Relaxed structures: Zn0.3125Cd0.6875Te/MgSe0.1875Te0.8125 on Zn0.375Cd0.625Te(001)

Each layer is strained to the substrate's lattice, and an alloy is one quasirandom cell.

Bulk MgSe0.1875Te0.8125, strained in its (001) plane (16 Mg, 3 Se and 13 Te atoms), relaxed in r2SCAN+rVV10:
32
Lattice="8.9972 0 0 0 8.9972 0 0 0 12.6688" pbc="T T T"
Mg 0.028 4.497 0.775
Mg 4.472 4.499 0.78
Mg 0.138 0.001 0.889
Mg 4.387 0.027 0.921
Se 2.241 0.035 2.41
Te 6.777 0.027 2.384
Te 2.239 4.475 2.437
Te 6.761 4.471 2.409
Mg 2.248 6.882 3.863
Mg 2.124 2.126 3.976
Mg 6.774 6.772 3.988
Mg 6.862 2.22 4.085
Se 0.036 2.21 5.546
Te 4.455 2.191 5.521
Te 4.465 6.78 5.54
Te 0.056 6.802 5.569
Mg 0.028 4.386 6.997
Mg 0.111 0.135 7.137
Mg 4.474 4.474 7.094
Mg 4.362 8.995 7.219
Se 2.216 0.011 8.676
Te 6.76 0.012 8.652
Te 2.223 4.469 8.697
Te 6.775 4.485 8.671
Mg 2.252 2.113 10.198
Mg 2.221 6.86 10.162
Mg 6.75 2.224 10.309
Mg 6.749 6.772 10.296
Te 0.044 2.207 11.875
Te 4.462 2.212 11.876
Te 0.036 6.788 11.875
Te 4.443 6.804 11.873

A superlattice of the two layers (15 Cd, 24 Mg, 5 Se, 43 Te and 9 Zn atoms), relaxed in r2SCAN:
96
Lattice="8.9972 0 0 0 8.9972 0 0 0 38.293" pbc="T T T"
Zn 8.976 0.117 0.705
Zn 8.994 4.384 0.679
Cd 4.51 4.483 0.708
Zn 4.535 0.049 0.769
Te 2.24 0.033 2.142
Te 2.137 4.478 2.217
Te 6.77 0.116 2.253
Te 6.861 4.395 2.289
Cd 2.208 6.779 3.834
Cd 2.239 2.229 3.898
Zn 6.77 2.248 3.857
Cd 6.785 6.765 3.868
Te 4.609 2.256 5.429
Te 8.893 2.246 5.462
Te 4.476 6.744 5.519
Te 0.02 6.747 5.593
Cd 0.013 0.046 7.212
Cd 4.475 0.034 7.185
Cd 0.017 4.448 7.23
Cd 4.479 4.465 7.2
Te 2.241 0.111 8.941
Te 6.74 4.501 8.887
Te 6.744 8.995 8.855
Te 2.254 4.385 8.971
Cd 2.219 6.759 10.546
Zn 2.234 2.234 10.551
Cd 6.775 2.233 10.553
Cd 6.777 6.764 10.555
Te 4.404 2.156 12.088
Te 0.1 2.248 12.174
Te 4.507 6.848 12.209
Te 8.986 6.735 12.302
Zn 0.006 0.033 13.695
Zn 4.495 0.044 13.691
Zn 8.995 4.449 13.717
Cd 4.524 4.46 13.716
Te 2.254 0.003 15.14
Te 6.747 0.111 15.172
Te 2.156 4.499 15.238
Te 6.857 4.385 15.316
Zn 6.773 2.191 16.841
Cd 6.755 6.801 16.833
Cd 2.238 2.223 16.875
Cd 2.249 6.778 16.877
Te 4.61 2.217 18.421
Te 8.896 2.195 18.455
Te 4.507 6.776 18.567
Te 8.995 6.786 18.562
Mg 4.539 4.447 20.09
Mg 8.961 4.464 20.063
Mg 0.097 0.024 20.195
Mg 4.404 0.054 20.191
Se 2.24 0.046 21.675
Te 6.759 0.035 21.718
Te 2.236 4.442 21.665
Te 6.767 4.456 21.771
Mg 2.243 6.855 23.105
Mg 2.136 2.133 23.259
Mg 6.755 6.773 23.309
Mg 6.871 2.21 23.436
Te 4.448 2.202 24.839
Te 0.066 6.786 24.846
Te 4.435 6.79 24.831
Se 0.06 2.199 24.859
Mg 0.034 4.382 26.297
Mg 0.122 0.103 26.429
Mg 4.478 4.495 26.397
Mg 4.374 0.001 26.528
Se 2.224 0.016 27.988
Te 6.77 0.012 27.968
Te 2.227 4.486 28.002
Te 6.777 4.485 27.974
Mg 2.255 2.132 29.502
Mg 2.239 6.869 29.481
Mg 6.743 2.234 29.631
Mg 6.75 6.763 29.611
Te 0.047 2.218 31.189
Te 4.451 2.209 31.211
Te 0.044 6.783 31.184
Te 4.449 6.797 31.21
Mg 0.038 4.503 32.769
Mg 4.455 4.493 32.8
Mg 0.128 -0.001 32.864
Mg 4.367 0.018 32.936
Se 2.206 0.024 34.424
Te 6.785 0.032 34.366
Te 6.763 4.472 34.385
Te 2.227 4.488 34.477
Mg 2.204 6.891 35.922
Mg 2.094 2.122 35.995
Mg 6.778 6.765 35.95
Mg 6.906 2.235 36.06
Te 4.489 2.135 37.446
Te 4.497 6.886 37.514
Se 0.014 2.231 37.584
Te 8.986 6.765 37.628
